Relaxed structures from a DFT study of Si3H8 adsorbed on Si-terminated C49-TiSi2(021) (axes a < c < b)

They can include metastable forms and reference structures, such as a clean host or a free molecule. Learned potentials proposed many of the starting structures, and made any amorphous part.

A slab (H8Si63Ti30), relaxed in rev-vdW-DF2 with the first 50 atoms held:
101
Lattice="11.7086 0 0 -1.6479 11.592 0 0 0 27.5" pbc="T T F"
Si 1.822 2.099 6
Si 10.859 4.418 6
Si 8.188 6.736 6
Si 5.517 9.055 6
Si 2.845 11.373 6
Si 8.806 2.053 6.371
Si 6.135 4.371 6.371
Si 3.464 6.689 6.371
Si 0.793 9.008 6.371
Si 9.83 11.326 6.371
Ti 7.108 0.096 7.026
Ti 4.437 2.414 7.026
Ti 1.766 4.732 7.026
Ti -0.906 7.051 7.026
Ti 8.132 9.369 7.026
Ti 11.299 2.226 7.299
Ti 8.627 4.544 7.299
Ti 5.956 6.863 7.299
Ti 3.285 9.181 7.299
Ti 0.614 11.499 7.299
Si 9.6 0.269 7.954
Si 6.929 2.587 7.954
Si 4.258 4.906 7.954
Si 1.586 7.224 7.954
Si -1.085 9.543 7.954
Si 4.876 0.222 8.325
Si 2.205 2.541 8.325
Si -0.466 4.859 8.325
Si 8.571 7.177 8.325
Si 5.9 9.496 8.325
Si 0.732 0.844 9.162
Si 9.77 3.162 9.162
Si 7.098 5.481 9.162
Si 4.427 7.799 9.162
Si 1.756 10.117 9.162
Si 7.717 0.797 9.533
Si 5.045 3.115 9.533
Si 2.374 5.434 9.533
Si -0.297 7.752 9.533
Si 8.74 10.07 9.533
Ti 3.347 1.158 10.188
Ti 0.676 3.477 10.188
Ti 9.713 5.795 10.188
Ti 7.042 8.114 10.188
Ti 4.371 10.432 10.188
Ti 10.209 0.97 10.46
Ti 7.538 3.289 10.46
Ti 4.866 5.607 10.46
Ti 2.195 7.926 10.46
Ti -0.476 10.244 10.46
Si 5.853 1.326 11.118
Si 3.173 3.656 11.125
Si 9.53 8.303 11.12
Si 6.861 10.603 11.128
Si 0.503 5.962 11.153
Si 1.138 1.33 11.524
Si 10.161 3.592 11.497
Si 7.509 5.955 11.502
Si 4.835 8.274 11.511
Si 2.171 10.589 11.511
Si 8.705 1.93 12.32
Si 6.037 4.265 12.317
Si 3.36 6.582 12.326
Si 0.704 8.891 12.323
Si 9.736 11.225 12.334
Si 3.96 1.822 12.75
Si 1.298 4.143 12.814
Si 10.276 6.525 12.757
Si 7.613 8.768 12.807
Si 4.939 11.097 12.797
Ti 8.57 4.507 13.326
Ti 5.913 6.805 13.322
Ti 0.577 11.464 13.327
Ti 3.242 9.128 13.352
Ti 11.279 2.145 13.494
Ti 6.458 2.055 13.59
Ti 3.808 4.367 13.602
Ti 10.169 8.993 13.593
Ti 7.458 11.305 13.566
Ti 1.124 6.7 13.672
Si 2.234 2.399 14.34
Si 11.031 4.682 14.271
Si 4.79 0.148 14.35
Si 8.496 7.073 14.356
Si 5.804 9.403 14.353
Si 8.833 2.106 14.645
Si 6.23 4.463 14.632
Si 3.597 6.786 14.629
Si 0.889 9.178 14.625
Si 9.852 11.306 14.668
H 11.478 1.407 15.256
H 1.15 7.005 15.551
Si -0.363 2.969 15.996
Si 0.263 5.815 16.116
H 0.897 2.726 16.797
H -0.816 6.497 16.886
H 1.23 5.14 17.03
H 8.547 4.115 17.177
Si 9.645 3.21 17.624
H 9.091 1.879 18.018
H 10.325 3.811 18.817

A slab (H8Si63Ti30), relaxed in rev-vdW-DF2 with the first 50 atoms held:
101
Lattice="11.7086 0 0 -1.6479 11.592 0 0 0 27.5" pbc="T T F"
Si 1.822 2.099 6
Si 10.859 4.418 6
Si 8.188 6.736 6
Si 5.517 9.055 6
Si 2.845 11.373 6
Si 8.806 2.053 6.371
Si 6.135 4.371 6.371
Si 3.464 6.689 6.371
Si 0.793 9.008 6.371
Si 9.83 11.326 6.371
Ti 7.108 0.096 7.026
Ti 4.437 2.414 7.026
Ti 1.766 4.732 7.026
Ti -0.906 7.051 7.026
Ti 8.132 9.369 7.026
Ti 11.299 2.226 7.299
Ti 8.627 4.544 7.299
Ti 5.956 6.863 7.299
Ti 3.285 9.181 7.299
Ti 0.614 11.499 7.299
Si 9.6 0.269 7.954
Si 6.929 2.587 7.954
Si 4.258 4.906 7.954
Si 1.586 7.224 7.954
Si -1.085 9.543 7.954
Si 4.876 0.222 8.325
Si 2.205 2.541 8.325
Si -0.466 4.859 8.325
Si 8.571 7.177 8.325
Si 5.9 9.496 8.325
Si 0.732 0.844 9.162
Si 9.77 3.162 9.162
Si 7.098 5.481 9.162
Si 4.427 7.799 9.162
Si 1.756 10.117 9.162
Si 7.717 0.797 9.533
Si 5.045 3.115 9.533
Si 2.374 5.434 9.533
Si -0.297 7.752 9.533
Si 8.74 10.07 9.533
Ti 3.347 1.158 10.188
Ti 0.676 3.477 10.188
Ti 9.713 5.795 10.188
Ti 7.042 8.114 10.188
Ti 4.371 10.432 10.188
Ti 10.209 0.97 10.46
Ti 7.538 3.289 10.46
Ti 4.866 5.607 10.46
Ti 2.195 7.926 10.46
Ti -0.476 10.244 10.46
Si 0.502 5.975 11.131
Si 9.539 8.293 11.133
Si 6.868 10.611 11.131
Si 5.841 1.339 11.151
Si 3.175 3.653 11.152
Si 1.142 1.322 11.513
Si 10.179 3.63 11.499
Si 7.503 5.947 11.507
Si 4.832 8.27 11.499
Si 2.172 10.591 11.513
Si 8.69 1.945 12.336
Si 6.03 4.25 12.328
Si 3.374 6.558 12.336
Si 0.7 8.896 12.32
Si 9.733 11.219 12.32
Si 3.917 1.815 12.85
Si 1.255 4.161 12.805
Si 10.293 6.469 12.809
Si 7.627 8.782 12.81
Si 4.966 11.102 12.805
Ti 11.235 2.178 13.333
Ti 8.619 4.484 13.322
Ti 5.897 6.846 13.323
Ti 3.247 9.111 13.333
Ti 0.558 11.436 13.329
Ti 1.122 6.69 13.615
Ti 10.161 9.009 13.608
Ti 7.489 11.326 13.615
Ti 6.423 2.079 13.683
Ti 3.825 4.332 13.684
Si 4.756 0.006 14.287
Si 2.008 2.391 14.287
Si -0.538 4.774 14.36
Si 8.502 7.097 14.38
Si 5.825 9.413 14.36
Si 6.409 4.686 14.622
Si 0.867 9.092 14.639
Si 9.903 11.412 14.639
Si 8.889 2.146 14.651
Si 3.545 6.785 14.651
H 6.228 1.985 15.552
H 3.764 4.127 15.554
Si 4.969 3.025 15.815
H 4.03 1.943 16.309
H 7.431 4.001 17.667
Si 5.938 4.118 17.694
H 5.558 5.566 17.721
H 5.435 1.553 19.476
Si 5.066 2.997 19.568
H 3.577 3.114 19.551
H 5.585 3.554 20.853

A slab (H8Si63Ti30), relaxed in rev-vdW-DF2 with the first 50 atoms held:
101
Lattice="11.7086 0 0 -1.6479 11.592 0 0 0 27.5" pbc="T T F"
Si 1.822 2.099 6
Si 10.859 4.418 6
Si 8.188 6.736 6
Si 5.517 9.055 6
Si 2.845 11.373 6
Si 8.806 2.053 6.371
Si 6.135 4.371 6.371
Si 3.464 6.689 6.371
Si 0.793 9.008 6.371
Si 9.83 11.326 6.371
Ti 7.108 0.096 7.026
Ti 4.437 2.414 7.026
Ti 1.766 4.732 7.026
Ti -0.906 7.051 7.026
Ti 8.132 9.369 7.026
Ti 11.299 2.226 7.299
Ti 8.627 4.544 7.299
Ti 5.956 6.863 7.299
Ti 3.285 9.181 7.299
Ti 0.614 11.499 7.299
Si 9.6 0.269 7.954
Si 6.929 2.587 7.954
Si 4.258 4.906 7.954
Si 1.586 7.224 7.954
Si -1.085 9.543 7.954
Si 4.876 0.222 8.325
Si 2.205 2.541 8.325
Si -0.466 4.859 8.325
Si 8.571 7.177 8.325
Si 5.9 9.496 8.325
Si 0.732 0.844 9.162
Si 9.77 3.162 9.162
Si 7.098 5.481 9.162
Si 4.427 7.799 9.162
Si 1.756 10.117 9.162
Si 7.717 0.797 9.533
Si 5.045 3.115 9.533
Si 2.374 5.434 9.533
Si -0.297 7.752 9.533
Si 8.74 10.07 9.533
Ti 3.347 1.158 10.188
Ti 0.676 3.477 10.188
Ti 9.713 5.795 10.188
Ti 7.042 8.114 10.188
Ti 4.371 10.432 10.188
Ti 10.209 0.97 10.46
Ti 7.538 3.289 10.46
Ti 4.866 5.607 10.46
Ti 2.195 7.926 10.46
Ti -0.476 10.244 10.46
Si 5.848 1.336 11.145
Si 3.171 3.659 11.145
Si 0.5 5.976 11.132
Si 9.537 8.291 11.133
Si 6.869 10.61 11.132
Si 1.139 1.315 11.501
Si 10.176 3.634 11.504
Si 7.498 5.941 11.508
Si 4.837 8.267 11.504
Si 2.165 10.587 11.502
Si 8.696 1.94 12.329
Si 6.021 4.24 12.343
Si 3.368 6.564 12.329
Si 0.696 8.897 12.319
Si 9.733 11.214 12.319
Si 3.937 1.838 12.813
Si 1.248 4.159 12.822
Si 10.291 6.464 12.807
Si 7.622 8.779 12.807
Si 4.965 11.095 12.822
Ti 11.251 2.172 13.318
Ti 8.594 4.485 13.334
Ti 5.902 6.821 13.334
Ti 3.239 9.126 13.318
Ti 0.562 11.439 13.316
Ti 1.117 6.695 13.608
Ti 10.156 9.004 13.607
Ti 7.494 11.322 13.608
Ti 6.461 2.042 13.701
Ti 3.783 4.365 13.701
Si 4.719 0.043 14.272
Si 2.049 2.36 14.272
Si -0.554 4.782 14.374
Si 8.495 7.09 14.37
Si 5.836 9.398 14.374
Si 8.942 2.161 14.636
Si 6.306 4.567 14.63
Si 3.552 6.838 14.636
Si 0.869 9.098 14.636
Si 9.909 11.414 14.637
H 6.321 2.319 15.577
H 4.083 4.265 15.576
Si 5.984 1.319 16.717
Si 3.139 3.793 16.715
H 1.693 4.151 16.667
H 4.892 11.529 16.668
H 2.814 0.546 16.986
Si 3.752 1.625 17.41
H 6.812 2.08 17.729
H 3.778 4.719 17.726
H 3.783 1.663 18.912

A slab (H8Si63Ti30), relaxed in rev-vdW-DF2 with the first 50 atoms held:
101
Lattice="11.7086 0 0 -1.6479 11.592 0 0 0 27.5" pbc="T T F"
Si 1.822 2.099 6
Si 10.859 4.418 6
Si 8.188 6.736 6
Si 5.517 9.055 6
Si 2.845 11.373 6
Si 8.806 2.053 6.371
Si 6.135 4.371 6.371
Si 3.464 6.689 6.371
Si 0.793 9.008 6.371
Si 9.83 11.326 6.371
Ti 7.108 0.096 7.026
Ti 4.437 2.414 7.026
Ti 1.766 4.732 7.026
Ti -0.906 7.051 7.026
Ti 8.132 9.369 7.026
Ti 11.299 2.226 7.299
Ti 8.627 4.544 7.299
Ti 5.956 6.863 7.299
Ti 3.285 9.181 7.299
Ti 0.614 11.499 7.299
Si 9.6 0.269 7.954
Si 6.929 2.587 7.954
Si 4.258 4.906 7.954
Si 1.586 7.224 7.954
Si -1.085 9.543 7.954
Si 4.876 0.222 8.325
Si 2.205 2.541 8.325
Si -0.466 4.859 8.325
Si 8.571 7.177 8.325
Si 5.9 9.496 8.325
Si 0.732 0.844 9.162
Si 9.77 3.162 9.162
Si 7.098 5.481 9.162
Si 4.427 7.799 9.162
Si 1.756 10.117 9.162
Si 7.717 0.797 9.533
Si 5.045 3.115 9.533
Si 2.374 5.434 9.533
Si -0.297 7.752 9.533
Si 8.74 10.07 9.533
Ti 3.347 1.158 10.188
Ti 0.676 3.477 10.188
Ti 9.713 5.795 10.188
Ti 7.042 8.114 10.188
Ti 4.371 10.432 10.188
Ti 10.209 0.97 10.46
Ti 7.538 3.289 10.46
Ti 4.866 5.607 10.46
Ti 2.195 7.926 10.46
Ti -0.476 10.244 10.46
Si 0.502 5.975 11.131
Si 9.539 8.293 11.133
Si 6.868 10.611 11.131
Si 5.841 1.339 11.152
Si 3.175 3.653 11.152
Si 1.142 1.322 11.513
Si 10.179 3.629 11.499
Si 7.503 5.947 11.507
Si 4.832 8.27 11.499
Si 2.172 10.591 11.513
Si 8.69 1.944 12.336
Si 6.03 4.25 12.327
Si 3.373 6.558 12.336
Si 0.7 8.896 12.32
Si 9.733 11.218 12.32
Si 3.917 1.815 12.85
Si 1.255 4.161 12.805
Si 10.292 6.469 12.81
Si 7.627 8.782 12.81
Si 4.966 11.102 12.805
Ti 11.234 2.178 13.333
Ti 8.619 4.483 13.322
Ti 5.897 6.846 13.322
Ti 3.246 9.111 13.333
Ti 0.558 11.435 13.329
Ti 1.122 6.69 13.615
Ti 10.16 9.009 13.608
Ti 7.489 11.326 13.615
Ti 6.422 2.078 13.684
Ti 3.825 4.333 13.683
Si 4.755 0.006 14.287
Si 2.008 2.39 14.287
Si -0.538 4.774 14.36
Si 8.501 7.097 14.381
Si 5.825 9.412 14.36
Si 6.409 4.687 14.621
Si 0.867 9.092 14.639
Si 9.903 11.412 14.639
Si 8.889 2.146 14.651
Si 3.545 6.785 14.651
H 6.228 1.988 15.554
H 3.761 4.127 15.553
Si 4.968 3.027 15.817
H 4.03 1.946 16.314
H 7.411 3.982 17.704
Si 5.922 4.138 17.693
H 5.579 5.596 17.679
H 5.313 1.637 19.537
H 3.484 3.234 19.498
Si 4.969 3.091 19.57
H 5.455 3.679 20.854
